Relaxed crystal structures

LaNi3In2 (P-62m), relaxed in r2SCAN:
{"group": "P-62m", "cell": {"a": 9.35, "c": 4.288}, "sites": [["La", "1a", 0, 0, 0], ["La", "2d", "1/3", "2/3", 0.5], ["Ni", "3g", 0.2996, 0, 0.5], ["Ni", "6j", 0.1666, 0.3541, 0], ["In", "3f", 0.5011, 0, 0], ["In", "3g", 0.728, 0, 0.5]]}

NdNi3Ga2 (P-62m), relaxed in r2SCAN:
{"group": "P-62m", "cell": {"a": 8.84, "c": 4.084}, "sites": [["Nd", "1a", 0, 0, 0], ["Nd", "2d", "1/3", "2/3", 0.5], ["Ni", "3g", 0.2871, 0, 0.5], ["Ni", "6j", 0.1676, 0.7944, 0], ["Ga", "3f", 0.4715, 0, 0], ["Ga", "3g", 0.7267, 0, 0.5]]}
